Relaxed structures from a DFT study of the etch step (*Si)Si(OH)3 + H2O(g) + NH3(g) → *SiH + NH3(g) + Si(OH)4(g) (H2O breaking the last Si-Si back bond, with NH3 as the proton's relay; once the site has reacted with 2 H2O) on Si(111), with one H on each top Si atom

They can include metastable forms, forms that only their symmetry keeps from distorting, and reference structures, such as a clean host or a free molecule. Many lattices were held, and may come from another functional. Learned potentials proposed many of the starting structures, and made any amorphous part.

A slab (20 H and 53 Si atoms), relaxed in r2SCAN+rVV10 with the first 27 atoms held:
73
Lattice="11.531 0 0 -5.7655 9.9861 0 0 0 30" pbc="T T F"
H 1.922 1.11 6
H 5.766 1.11 6
H 9.609 1.11 6
H 0 4.438 6
H 3.844 4.438 6
H 7.687 4.438 6
H -1.922 7.767 6
H 1.922 7.767 6
H 5.766 7.767 6
Si 1.922 1.11 7.496
Si 5.766 1.11 7.496
Si 9.609 1.11 7.496
Si 0 4.438 7.496
Si 3.844 4.438 7.496
Si 7.687 4.438 7.496
Si -1.922 7.767 7.496
Si 1.922 7.767 7.496
Si 5.766 7.767 7.496
Si 0 0 8.28
Si 3.844 0 8.28
Si 7.687 0 8.28
Si -1.922 3.329 8.28
Si 1.922 3.329 8.28
Si 5.766 3.329 8.28
Si -3.844 6.658 8.28
Si 0 6.658 8.28
Si 3.844 6.658 8.28
Si 0 0.001 10.626
Si 3.846 0.001 10.622
Si -1.922 3.327 10.627
Si 1.923 3.327 10.633
Si 5.768 3.328 10.633
Si 0.001 6.655 10.622
Si 3.843 6.657 10.633
Si 7.685 6.657 10.623
Si 1.924 9.984 10.627
Si 0 2.219 11.415
Si 3.847 2.216 11.419
Si 7.69 2.216 11.414
Si -1.924 5.547 11.404
Si 1.92 5.547 11.417
Si 5.766 5.548 11.42
Si -3.841 8.877 11.404
Si 0.002 8.873 11.404
Si 3.846 8.876 11.415
Si -1.93 5.548 13.75
Si 0.009 8.864 13.75
Si 3.857 2.086 13.764
Si 0.001 2.221 13.765
Si 7.689 2.215 13.763
Si 1.807 5.603 13.761
Si 5.879 5.62 13.765
Si -3.833 8.886 13.75
Si 3.851 8.874 13.765
H 3.885 3.429 14.364
H 2.96 4.906 14.354
H 4.703 4.976 14.371
Si 1.908 1.087 14.533
Si 5.795 1.063 14.53
Si 9.613 1.107 14.522
Si -0.046 4.438 14.529
Si 7.72 4.432 14.532
Si -1.918 7.766 14.516
Si 1.915 7.79 14.531
Si 5.796 7.81 14.532
H 1.908 1.071 16.028
H 5.794 1.054 16.025
H 9.612 1.107 16.018
H -0.053 4.445 16.024
H 7.733 4.438 16.027
H -1.919 7.766 16.011
H 1.901 7.797 16.026
H 5.804 7.812 16.027

A slab (20 H and 53 Si atoms), relaxed in r2SCAN+rVV10 with the first 27 atoms held:
73
Lattice="11.531 0 0 -5.7655 9.9861 0 0 0 30" pbc="T T F"
H 1.922 1.11 6
H 5.766 1.11 6
H 9.609 1.11 6
H 0 4.438 6
H 3.844 4.438 6
H 7.687 4.438 6
H -1.922 7.767 6
H 1.922 7.767 6
H 5.766 7.767 6
Si 1.922 1.11 7.496
Si 5.766 1.11 7.496
Si 9.609 1.11 7.496
Si 0 4.438 7.496
Si 3.844 4.438 7.496
Si 7.687 4.438 7.496
Si -1.922 7.767 7.496
Si 1.922 7.767 7.496
Si 5.766 7.767 7.496
Si 0 0 8.28
Si 3.844 0 8.28
Si 7.687 0 8.28
Si -1.922 3.329 8.28
Si 1.922 3.329 8.28
Si 5.766 3.329 8.28
Si -3.844 6.658 8.28
Si 0 6.658 8.28
Si 3.844 6.658 8.28
Si 7.688 0 10.627
Si 11.529 0 10.627
Si -1.921 3.328 10.627
Si 1.923 3.327 10.634
Si 5.764 3.326 10.633
Si 0.006 6.654 10.624
Si 3.846 6.657 10.634
Si 7.687 6.654 10.622
Si -1.922 9.982 10.621
Si 0.001 2.218 11.414
Si 3.844 2.211 11.416
Si 7.689 2.218 11.413
Si -1.919 5.548 11.404
Si 1.927 5.546 11.425
Si 5.768 5.546 11.418
Si -3.845 8.874 11.404
Si 0 8.875 11.404
Si 3.844 8.876 11.415
Si -1.92 5.55 13.749
Si -0.006 8.883 13.75
Si 3.839 2.088 13.759
Si 0.001 2.22 13.763
Si 7.688 2.22 13.762
Si 1.81 5.619 13.772
Si 5.881 5.611 13.762
Si -3.846 8.873 13.75
Si 3.842 8.877 13.765
H 3.82 3.441 14.335
H 4.719 4.934 14.359
H 2.972 4.962 14.393
Si 1.899 1.073 14.531
Si 5.785 1.084 14.531
Si 9.611 1.11 14.52
Si -0.038 4.437 14.532
Si 7.73 4.436 14.529
Si -1.923 7.767 14.516
Si 1.898 7.81 14.532
Si 5.781 7.799 14.532
H 1.903 1.064 16.025
H 5.788 1.07 16.026
H 9.612 1.11 16.015
H -0.055 4.44 16.027
H 7.739 4.441 16.024
H -1.922 7.767 16.011
H 1.888 7.821 16.027
H 5.793 7.801 16.027
